Relaxed surfaces of Au2Al5Ti (Pmma)

Miller indices refer to the conventional cell with roughly a = 4.0 Å, b = 4.0 Å, c = 16.2 Å. A slab's termination, or an adsorbate's site, needn't be the most stable one. Unless it was free, the lattice is the bulk crystal's, which may come from another functional.

A (001) slab (10 Al, 4 Au and 2 Ti atoms), relaxed in r2SCAN:
16
Lattice="3.9696 0 0 0 3.998 0 0 0 28.604" pbc="T T F"
Au 0 0.999 7.458
Au 1.985 2.998 7.51
Al 1.985 0.999 9.288
Al 0 2.998 9.287
Ti 0 0.999 11.318
Al 1.985 2.998 11.251
Al 1.985 0.999 13.317
Al 0 2.998 13.266
Al 0 0.999 15.338
Al 1.985 2.998 15.287
Ti 0 2.998 17.286
Al 1.985 0.999 17.353
Al 0 0.999 19.317
Al 1.985 2.998 19.316
Au 1.985 0.999 21.094
Au 0 2.998 21.146

A (001) slab with F added as an adsorbate (40 Al, 16 Au, 1 F and 8 Ti atoms), relaxed in r2SCAN with the first 32 atoms held:
65
Lattice="0 7.9959 0 -7.9392 -3.998 0 0 0 28.604" pbc="T T F"
Au -3.97 0.999 6.208
Au 0 0.999 6.208
Au -3.97 4.997 6.208
Au 0 4.997 6.208
Au -5.954 -0.999 6.26
Au -1.985 -0.999 6.26
Au -5.954 2.998 6.26
Au -1.985 2.998 6.26
Al -5.954 -2.998 8.038
Al -3.97 -0.999 8.037
Al -5.954 0.999 8.038
Al -1.985 0.999 8.038
Al -3.97 2.998 8.037
Al 0 2.998 8.037
Al -1.985 4.997 8.038
Al 0 6.996 8.037
Al -5.954 -0.999 10.001
Al -1.985 -0.999 10.001
Al -5.954 2.998 10.001
Al -1.985 2.998 10.001
Ti -3.97 0.999 10.068
Ti 0 0.999 10.068
Ti -3.97 4.997 10.068
Ti 0 4.997 10.068
Al -3.97 -0.999 12.016
Al -3.97 2.998 12.016
Al 0 2.998 12.016
Al 0 6.996 12.016
Al -5.954 -2.998 12.067
Al -5.954 0.999 12.067
Al -1.985 0.999 12.067
Al -1.985 4.997 12.067
Al -5.952 -1.002 14.048
Al -5.953 2.995 14.048
Al -1.986 2.995 14.048
Al -7.936 -3.005 14.11
Al -7.938 0.998 14.101
Al -3.97 0.995 14.109
Al -3.971 4.995 14.106
Al -1.986 6.995 14.051
Ti -7.938 -0.997 16.04
Al -5.96 -2.995 16.144
Ti -3.967 -1.006 16.07
Al -5.959 0.991 16.133
Al -1.978 0.999 16.138
Ti -3.975 2.997 16.058
Al -1.984 4.994 16.106
Ti 0.001 6.991 16.053
Al -7.932 -2.965 18.11
Al -5.983 -1.008 18.117
Al -3.97 0.986 18.08
Al -5.952 2.999 18.074
Al -1.961 3.004 18.095
Al -3.94 4.999 18.104
Al -0.008 4.978 18.093
Al -1.989 6.962 18.099
Au -3.998 -0.975 19.945
Au -5.969 1.007 19.853
Au -1.991 0.976 19.852
Au -7.928 3.012 19.863
Au -3.951 2.963 19.882
Au -5.887 4.95 19.893
Au -2.007 5.022 19.872
Au -7.855 -1.102 20.009
F -1.034 4.075 21.639

A (001) slab with F added as an adsorbate (40 Al, 16 Au, 1 F and 8 Ti atoms), relaxed in r2SCAN with the first 32 atoms held:
65
Lattice="0 7.9959 0 -7.9392 -3.998 0 0 0 28.604" pbc="T T F"
Au -3.97 0.999 6.208
Au 0 0.999 6.208
Au -3.97 4.997 6.208
Au 0 4.997 6.208
Au -5.954 -0.999 6.26
Au -1.985 -0.999 6.26
Au -5.954 2.998 6.26
Au -1.985 2.998 6.26
Al -5.954 -2.998 8.038
Al -3.97 -0.999 8.037
Al -5.954 0.999 8.038
Al -1.985 0.999 8.038
Al -3.97 2.998 8.037
Al 0 2.998 8.037
Al -1.985 4.997 8.038
Al 0 6.996 8.037
Al -5.954 -0.999 10.001
Al -1.985 -0.999 10.001
Al -5.954 2.998 10.001
Al -1.985 2.998 10.001
Ti -3.97 0.999 10.068
Ti 0 0.999 10.068
Ti -3.97 4.997 10.068
Ti 0 4.997 10.068
Al -3.97 -0.999 12.016
Al -3.97 2.998 12.016
Al 0 2.998 12.016
Al 0 6.996 12.016
Al -5.954 -2.998 12.067
Al -5.954 0.999 12.067
Al -1.985 0.999 12.067
Al -1.985 4.997 12.067
Al -5.954 -0.998 14.053
Al -1.985 -1 14.052
Al -3.966 0.999 14.115
Al -0.001 0.999 14.107
Al -5.954 2.996 14.053
Al -1.985 2.998 14.052
Al -3.968 4.997 14.107
Al -0.003 4.997 14.115
Ti -3.968 -1.006 16.06
Al -5.954 0.999 16.149
Al -1.984 0.999 16.147
Ti -3.968 3.003 16.06
Ti -0.001 2.992 16.06
Al -5.954 4.997 16.106
Al -1.986 4.997 16.147
Ti -0.001 7.001 16.06
Al -7.903 -2.999 18.12
Al -5.954 -1.038 18.117
Al -3.97 0.999 18.092
Al -5.954 3.033 18.116
Al -1.985 2.998 18.094
Al -4.006 4.997 18.12
Al 0 4.997 18.092
Al -1.984 6.996 18.094
Au -3.955 -0.972 19.913
Au -5.954 0.998 19.866
Au -1.958 0.999 19.877
Au -3.957 2.971 19.911
Au -0.015 3.026 19.913
Au -2.012 4.997 19.877
Au -0.013 6.969 19.911
Au -5.954 -2.996 19.959
F -5.954 4.96 22.014

A (001) slab with F added as an adsorbate (40 Al, 16 Au, 1 F and 8 Ti atoms), relaxed in r2SCAN with the first 32 atoms held:
65
Lattice="0 7.9959 0 -7.9392 -3.998 0 0 0 28.604" pbc="T T F"
Au -3.97 0.999 6.208
Au 0 0.999 6.208
Au -3.97 4.997 6.208
Au 0 4.997 6.208
Au -5.954 -0.999 6.26
Au -1.985 -0.999 6.26
Au -5.954 2.998 6.26
Au -1.985 2.998 6.26
Al -5.954 -2.998 8.038
Al -3.97 -0.999 8.037
Al -5.954 0.999 8.038
Al -1.985 0.999 8.038
Al -3.97 2.998 8.037
Al 0 2.998 8.037
Al -1.985 4.997 8.038
Al 0 6.996 8.037
Al -5.954 -0.999 10.001
Al -1.985 -0.999 10.001
Al -5.954 2.998 10.001
Al -1.985 2.998 10.001
Ti -3.97 0.999 10.068
Ti 0 0.999 10.068
Ti -3.97 4.997 10.068
Ti 0 4.997 10.068
Al -3.97 -0.999 12.016
Al -3.97 2.998 12.016
Al 0 2.998 12.016
Al 0 6.996 12.016
Al -5.954 -2.998 12.067
Al -5.954 0.999 12.067
Al -1.985 0.999 12.067
Al -1.985 4.997 12.067
Al -5.95 -1.003 14.05
Al -5.949 2.995 14.049
Al -1.989 2.995 14.05
Al -1.99 6.993 14.049
Al -3.971 0.996 14.111
Al 0 0.998 14.098
Al -3.969 4.994 14.111
Al 0 4.992 14.109
Ti 0 2.992 16.038
Ti 0 7.001 16.032
Ti -3.973 -1.005 16.076
Al -5.961 1 16.145
Al -1.985 0.994 16.116
Ti -3.966 2.993 16.076
Al -5.954 4.992 16.116
Al -1.979 4.997 16.145
Al -5.959 -1.008 18.088
Al -3.95 0.989 18.107
Al 0 0.988 18.068
Al -5.968 2.993 18.097
Al -1.98 2.99 18.088
Al -3.99 4.987 18.107
Al 0 5.011 18.106
Al -1.971 6.991 18.097
Au -5.965 -3 19.852
Au -3.951 -1.013 19.934
Au -5.9 0.963 19.894
Au -1.974 0.998 19.852
Au -3.988 2.984 19.934
Au 0 3.039 19.871
Au -2.039 4.961 19.894
Au 0 6.864 19.92
F 0 0.646 21.465
